Relaxed point defects in HgWO4 (Pca21)

Each is one defect in a periodic cell, named by the atoms that it adds and removes. Nearby atoms may have rearranged, and its site needn't be the most stable one. Unless it was free, the lattice is the bulk crystal's, which may come from another functional.

Nb in place of one W atom (Hg16NbO64W15, charge -1), relaxed in r2SCAN+rVV10:
96
Lattice="10.9896 0 0 0 0 11.249 5.4948 -10.5851 0" pbc="T T T"
Hg 6.812 -9.23 0.019
Hg 12.273 -9.23 0.01
Hg 9.528 -6.644 0.023
Hg 6.777 -3.971 0.026
Hg 12.276 -3.925 0.011
Hg 4.038 -1.36 0.005
Hg 9.527 -1.361 0.018
O 5.79 -6.205 0.917
O 8.553 -9.677 0.969
O 14 -9.644 0.981
O 11.273 -6.259 0.988
O 3.019 -4.31 0.984
O 8.538 -4.319 0.993
O 5.782 -0.974 0.972
O 11.262 -0.96 0.987
O 4.85 -8.265 2.473
O 10.401 -8.241 2.498
O 7.703 -7.715 2.457
O 13.108 -7.666 2.507
O 4.856 -2.92 2.503
O 10.341 -2.911 2.521
O 2.086 -2.383 2.508
O 7.602 -2.355 2.513
W 8.969 -9.278 2.776
W 14.45 -9.314 2.784
Nb 6.253 -6.575 2.789
W 11.713 -6.582 2.79
W 3.46 -4.002 2.791
W 8.95 -4.021 2.809
W 0.705 -1.286 2.795
W 6.2 -1.281 2.784
O 7.114 -10.351 3.072
O 12.579 -10.328 3.077
O 4.31 -5.542 3.077
O 9.878 -5.544 3.082
O 7.17 -4.968 3.141
O 12.601 -5.047 3.079
O 4.353 -0.263 3.056
O 9.835 -0.276 3.076
O 8.688 -8.894 4.6
O 14.157 -8.88 4.593
O 11.413 -7.02 4.598
O 3.16 -3.555 4.6
O 8.708 -3.527 4.622
O 5.911 -1.72 4.596
O 11.413 -1.709 4.609
O 5.921 -7.061 4.662
Hg 6.929 -9.202 5.603
Hg 12.434 -9.239 5.615
Hg 4.204 -6.663 5.641
Hg 9.684 -6.659 5.615
Hg 6.959 -3.932 5.606
Hg 12.431 -3.936 5.618
Hg 9.682 -1.35 5.624
Hg 4.183 -1.347 5.604
O 5.21 -9.623 6.623
O 10.71 -9.625 6.617
O 7.967 -6.256 6.617
O 13.453 -6.263 6.615
O 5.228 -4.312 6.612
O 10.707 -4.338 6.615
O 2.464 -0.961 6.611
O 7.956 -0.954 6.622
O 8.889 -8.202 8.127
O 14.385 -8.201 8.144
O 6.136 -7.668 8.134
O 11.627 -7.667 8.128
O 3.394 -2.904 8.121
O 8.888 -2.907 8.129
O 6.132 -2.365 8.133
O 11.626 -2.376 8.121
W 10.271 -9.299 8.415
W 15.768 -9.302 8.422
W 7.522 -6.578 8.416
W 13.015 -6.578 8.415
W 4.778 -4.002 8.406
W 10.27 -4.006 8.413
W 2.026 -1.288 8.408
W 7.52 -1.282 8.422
O 6.629 -10.337 8.692
O 12.12 -10.329 8.708
O 3.869 -5.527 8.688
O 9.367 -5.532 8.706
O 6.628 -5.041 8.696
O 12.119 -5.04 8.7
O 3.871 -0.239 8.704
O 9.366 -0.242 8.713
O 5.092 -8.879 10.224
O 10.563 -8.856 10.218
O 7.827 -7.016 10.215
O 13.319 -7.006 10.218
O 5.074 -3.573 10.211
O 10.565 -3.568 10.217
O 2.321 -1.725 10.212
O 7.817 -1.725 10.221
Hg 4.059 -6.626 11.235

Nb in place of one W atom (Hg16NbO64W15, charge +1), loosely relaxed in r2SCAN+rVV10:
96
Lattice="10.9896 0 0 0 0 11.249 5.4948 -10.5851 0" pbc="T T T"
Hg 6.709 -9.063 0.044
Hg 9.58 -6.694 0.023
O 5.656 -6.309 0.913
O 13.981 -9.687 0.994
O 11.345 -6.374 1.02
O 8.51 -4.447 1.035
O 3.018 -4.299 0.983
O 5.783 -0.923 0.983
O 11.274 -0.858 0.967
O 8.436 -9.135 1.124
O 4.933 -8.419 2.446
O 4.779 -2.79 2.426
O 10.338 -2.842 2.417
O 13.214 -7.703 2.546
O 7.892 -6.909 2.459
O 7.519 -2.52 2.486
O 2.086 -2.333 2.452
O 10.474 -8.232 2.641
W 14.416 -9.4 2.791
Nb 5.91 -6.709 2.783
W 11.813 -6.607 2.82
W 9.058 -4.025 2.766
W 3.419 -3.896 2.769
W 6.207 -1.347 2.775
W 0.721 -1.208 2.759
W 9.033 -9.253 2.872
O 12.626 -10.411 3.081
O 7.13 -10.273 3.062
O 10.121 -5.431 3.068
O 4.528 -5.326 3.121
O 12.764 -5.093 3.084
O 9.836 -0.332 3.063
O 4.338 -0.234 3.075
O 7.593 -5.641 3.269
O 8.615 -3.643 4.541
O 14.155 -8.987 4.599
O 8.596 -8.729 4.584
O 11.485 -6.968 4.634
O 3.129 -3.472 4.568
O 5.87 -1.757 4.57
O 11.417 -1.692 4.554
O 5.757 -7.148 4.658
Hg 12.426 -9.291 5.64
Hg 9.74 -6.606 5.647
Hg 6.919 -3.998 5.615
Hg 12.429 -3.884 5.639
Hg 9.708 -1.365 5.629
Hg 6.922 -9.22 5.666
Hg 4.112 -6.698 5.708
Hg 4.18 -1.367 5.662
O 5.205 -9.692 6.635
O 10.668 -9.658 6.586
O 7.965 -6.276 6.598
O 13.389 -6.181 6.619
O 5.18 -4.346 6.603
O 10.699 -4.3 6.614
O 2.439 -0.955 6.642
O 7.959 -1.01 6.6
O 8.863 -8.23 8.116
O 14.356 -8.193 8.076
O 6.127 -7.692 8.129
O 11.579 -7.676 8.068
O 3.383 -2.916 8.142
O 8.87 -2.914 8.143
O 6.117 -2.395 8.113
O 11.617 -2.38 8.173
W 10.246 -9.32 8.398
W 15.727 -9.302 8.411
W 7.516 -6.593 8.403
W 12.951 -6.585 8.397
W 4.755 -4.025 8.413
W 10.25 -4.01 8.423
W 2.006 -1.278 8.448
W 7.502 -1.308 8.407
O 12.1 -10.351 8.669
O 3.832 -5.541 8.716
O 9.353 -5.54 8.676
O 6.606 -5.064 8.675
O 12.077 -5.05 8.721
O 3.857 -0.259 8.712
O 9.325 -0.235 8.703
O 6.596 -10.343 8.753
O 4.996 -8.868 10.218
O 10.557 -8.874 10.197
O 13.225 -7.071 10.184
O 7.844 -6.992 10.207
O 5.093 -3.584 10.216
O 10.528 -3.588 10.243
O 2.341 -1.737 10.246
O 7.81 -1.738 10.214
Hg 12.273 -9.267 11.226
Hg 3.942 -6.639 11.173
Hg 6.82 -4.007 11.226
Hg 12.265 -3.946 11.239
Hg 4.087 -1.381 11.216
Hg 9.56 -1.329 11.204

Nb in place of one W atom (Hg16NbO64W15, atomic moments summing to 0.9 μB), loosely relaxed in r2SCAN+rVV10:
96
Lattice="10.9896 0 0 0 0 11.249 5.4948 -10.5851 0" pbc="T T T"
Hg 9.557 -6.699 0.042
Hg 6.708 -9.086 0.062
O 5.711 -6.251 0.868
O 11.295 -0.898 0.947
O 13.991 -9.709 0.977
O 11.342 -6.389 0.991
O 8.532 -4.426 1.018
O 3.021 -4.247 0.953
O 5.788 -0.942 0.989
O 8.463 -9.207 1.086
O 4.858 -8.3 2.433
O 7.902 -6.931 2.406
O 10.324 -2.795 2.45
O 13.164 -7.75 2.539
O 4.818 -2.819 2.455
O 7.544 -2.544 2.516
O 2.097 -2.335 2.496
O 10.43 -8.216 2.635
W 14.368 -9.365 2.79
Nb 5.898 -6.668 2.767
W 11.773 -6.611 2.807
W 9.042 -4.012 2.766
W 3.373 -3.882 2.768
W 6.192 -1.393 2.788
W 0.693 -1.214 2.763
W 9.01 -9.276 2.864
O 10.172 -5.381 3.036
O 12.676 -10.476 3.076
O 7.164 -10.276 3.053
O 4.517 -5.336 3.092
O 12.815 -5.141 3.053
O 4.385 -0.22 3.096
O 9.938 -0.222 3.059
O 7.646 -5.672 3.244
O 14.132 -8.984 4.618
O 8.593 -8.73 4.584
O 11.462 -6.953 4.635
O 8.622 -3.691 4.567
O 3.132 -3.503 4.597
O 5.878 -1.755 4.603
O 11.413 -1.687 4.577
O 5.801 -7.116 4.668
Hg 12.401 -9.28 5.638
Hg 6.898 -9.207 5.636
Hg 9.714 -6.608 5.63
Hg 6.909 -4.02 5.608
Hg 12.421 -3.898 5.636
Hg 9.698 -1.355 5.623
Hg 4.126 -6.698 5.688
Hg 4.17 -1.378 5.661
O 5.198 -9.685 6.638
O 10.653 -9.649 6.593
O 7.955 -6.281 6.607
O 13.4 -6.209 6.623
O 5.174 -4.344 6.607
O 10.695 -4.311 6.618
O 2.435 -0.956 6.644
O 7.957 -0.999 6.603
O 8.859 -8.225 8.13
O 14.355 -8.2 8.093
O 6.119 -7.692 8.134
O 11.583 -7.679 8.084
O 3.378 -2.913 8.142
O 8.866 -2.916 8.134
O 6.115 -2.392 8.109
O 11.616 -2.384 8.171
W 10.243 -9.317 8.406
W 15.73 -9.304 8.418
W 7.508 -6.595 8.41
W 12.959 -6.588 8.404
W 4.754 -4.02 8.414
W 10.245 -4.013 8.421
W 2.005 -1.28 8.447
W 7.501 -1.306 8.406
O 12.097 -10.35 8.667
O 3.832 -5.537 8.714
O 9.345 -5.54 8.681
O 6.601 -5.062 8.677
O 12.078 -5.053 8.721
O 3.854 -0.258 8.713
O 9.328 -0.241 8.706
O 6.595 -10.344 8.75
O 5.003 -8.874 10.225
O 10.561 -8.881 10.204
O 13.249 -7.06 10.191
O 7.831 -6.995 10.21
O 5.092 -3.58 10.211
O 10.521 -3.588 10.238
O 2.342 -1.728 10.245
O 7.808 -1.733 10.21
Hg 12.276 -9.276 11.234
Hg 3.971 -6.609 11.18
Hg 6.81 -4.014 11.242
Hg 12.255 -3.934 11.241
Hg 4.08 -1.387 11.241
Hg 9.554 -1.33 11.214
